Relaxed structures: AgAlO2

In AgAlO2, every Ag atom was replaced by Li, Cu or Au. Each began in the structure of AgAlO2, and the atoms and the lattice relaxed within its symmetry.

AgAlO2 (I-42d), relaxed in r2SCAN (VASP):
{"group": "I-42d", "cell": {"a": 4.98, "c": 8.163}, "sites": [["Ag", "4a", 0, 0, 0], ["Al", "4b", 0, 0, 0.5], ["O", "8d", 0.1426, 0.75, 0.625]]}

AgAlO2 (I-42d), relaxed in rev-vdW-DF2 (VASP):
{"group": "I-42d", "cell": {"a": 4.974, "c": 8.269}, "sites": [["Ag", "4a", 0, 0, 0], ["Al", "4b", 0, 0, 0.5], ["O", "8d", 0.1456, 0.75, 0.625]]}

AgAlO2 (I-42d), relaxed in N12 (VASP):
{"group": "I-42d", "cell": {"a": 4.941, "c": 8.143}, "sites": [["Ag", "4a", 0, 0, 0], ["Al", "4b", 0, 0, 0.5], ["O", "8d", 0.1413, 0.75, 0.625]]}

AgAlO2 (I-42d), relaxed in r2SCAN+rVV10 (VASP):
{"group": "I-42d", "cell": {"a": 4.968, "c": 8.122}, "sites": [["Ag", "4a", 0, 0, 0], ["Al", "4b", 0, 0, 0.5], ["O", "8d", 0.144, 0.75, 0.625]]}

LiAlO2 (I-42d), relaxed in r2SCAN (VASP):
{"group": "I-42d", "cell": {"a": 4.394, "c": 8.326}, "sites": [["Al", "4b", 0, 0, 0.5], ["Li", "4a", 0, 0, 0], ["O", "8d", 0.2073, 0.75, 0.625]]}

LiAlO2 (I-42d), relaxed in PBEsol (Quantum ESPRESSO):
{"group": "I-42d", "cell": {"a": 4.407, "c": 8.342}, "sites": [["Al", "4b", 0, 0, 0.5], ["Li", "4a", 0, 0, 0], ["O", "8d", 0.2094, 0.75, 0.625]]}

LiAlO2 (I-42d), relaxed in N12 (VASP):
{"group": "I-42d", "cell": {"a": 4.382, "c": 8.277}, "sites": [["Al", "4b", 0, 0, 0.5], ["Li", "4a", 0, 0, 0], ["O", "8d", 0.2041, 0.75, 0.625]]}

LiAlO2 (I-42d), relaxed in LDA (SIESTA):
{"group": "I-42d", "cell": {"a": 4.345, "c": 8.341}, "sites": [["Al", "4b", 0, 0, 0.5], ["Li", "4a", 0, 0, 0], ["O", "8d", 0.2123, 0.75, 0.625]]}

CuAlO2 (I-42d), unstable to distortion according to a learned potential, relaxed in r2SCAN (VASP):
{"group": "I-42d", "cell": {"a": 4.554, "c": 8.439}, "sites": [["Al", "4b", 0, 0, 0.5], ["Cu", "4a", 0, 0, 0], ["O", "8d", 0.1842, 0.75, 0.625]]}

CuAlO2 (I-42d), unstable to distortion according to a learned potential, relaxed in N12 (VASP):
{"group": "I-42d", "cell": {"a": 4.527, "c": 8.393}, "sites": [["Al", "4b", 0, 0, 0.5], ["Cu", "4a", 0, 0, 0], ["O", "8d", 0.1825, 0.75, 0.625]]}

CuAlO2 (I-42d), unstable to distortion according to a learned potential, relaxed in LDA (SIESTA):
{"group": "I-42d", "cell": {"a": 4.438, "c": 8.508}, "sites": [["Al", "4b", 0, 0, 0.5], ["Cu", "4a", 0, 0, 0], ["O", "8d", 0.1929, 0.75, 0.625]]}

AuAlO2 (I-42d), unstable to distortion according to a learned potential, relaxed in PBEsol (Quantum ESPRESSO):
{"group": "I-42d", "cell": {"a": 4.931, "c": 8.385}, "sites": [["Al", "4b", 0, 0, 0.5], ["Au", "4a", 0, 0, 0], ["O", "8d", 0.1439, 0.75, 0.625]]}

AuAlO2 (I-42d), unstable to distortion according to a learned potential, relaxed in rev-vdW-DF2 (VASP):
{"group": "I-42d", "cell": {"a": 4.982, "c": 8.388}, "sites": [["Al", "4b", 0, 0, 0.5], ["Au", "4a", 0, 0, 0], ["O", "8d", 0.1392, 0.75, 0.625]]}

AuAlO2 (I-42d), unstable to distortion according to a learned potential, relaxed in N12 (VASP):
{"group": "I-42d", "cell": {"a": 4.948, "c": 8.267}, "sites": [["Al", "4b", 0, 0, 0.5], ["Au", "4a", 0, 0, 0], ["O", "8d", 0.1345, 0.75, 0.625]]}

AuAlO2 (I-42d), unstable to distortion according to a learned potential, relaxed in r2SCAN+rVV10 (VASP):
{"group": "I-42d", "cell": {"a": 4.966, "c": 8.28}, "sites": [["Al", "4b", 0, 0, 0.5], ["Au", "4a", 0, 0, 0], ["O", "8d", 0.1376, 0.75, 0.625]]}

AuAlO2 (I-42d), unstable to distortion according to a learned potential, relaxed in LDA (SIESTA):
{"group": "I-42d", "cell": {"a": 4.909, "c": 8.177}, "sites": [["Al", "4b", 0, 0, 0.5], ["Au", "4a", 0, 0, 0], ["O", "8d", 0.1453, 0.75, 0.625]]}

AuAlO2 (I-42d), held on the lattice of AgAlO2, relaxed in r2SCAN (VASP):
{"group": "I-42d", "cell": {"a": 4.98, "c": 8.162}, "sites": [["Al", "4b", 0, 0, 0.5], ["Au", "4a", 0, 0, 0], ["O", "8d", 0.1381, 0.75, 0.625]]}

AuAlO2 (I-42d), held on the lattice of AgAlO2, relaxed in PBEsol (Quantum ESPRESSO):
{"group": "I-42d", "cell": {"a": 4.934, "c": 8.255}, "sites": [["Al", "4b", 0, 0, 0.5], ["Au", "4a", 0, 0, 0], ["O", "8d", 0.1452, 0.75, 0.625]]}

AuAlO2 (I-42d), held on the lattice of AgAlO2, relaxed in N12 (VASP):
{"group": "I-42d", "cell": {"a": 4.941, "c": 8.143}, "sites": [["Al", "4b", 0, 0, 0.5], ["Au", "4a", 0, 0, 0], ["O", "8d", 0.1363, 0.75, 0.625]]}

AuAlO2 (I-42d), held on the lattice of AgAlO2, relaxed in LDA (SIESTA):
{"group": "I-42d", "cell": {"a": 4.893, "c": 8.094}, "sites": [["Al", "4b", 0, 0, 0.5], ["Au", "4a", 0, 0, 0], ["O", "8d", 0.1465, 0.75, 0.625]]}
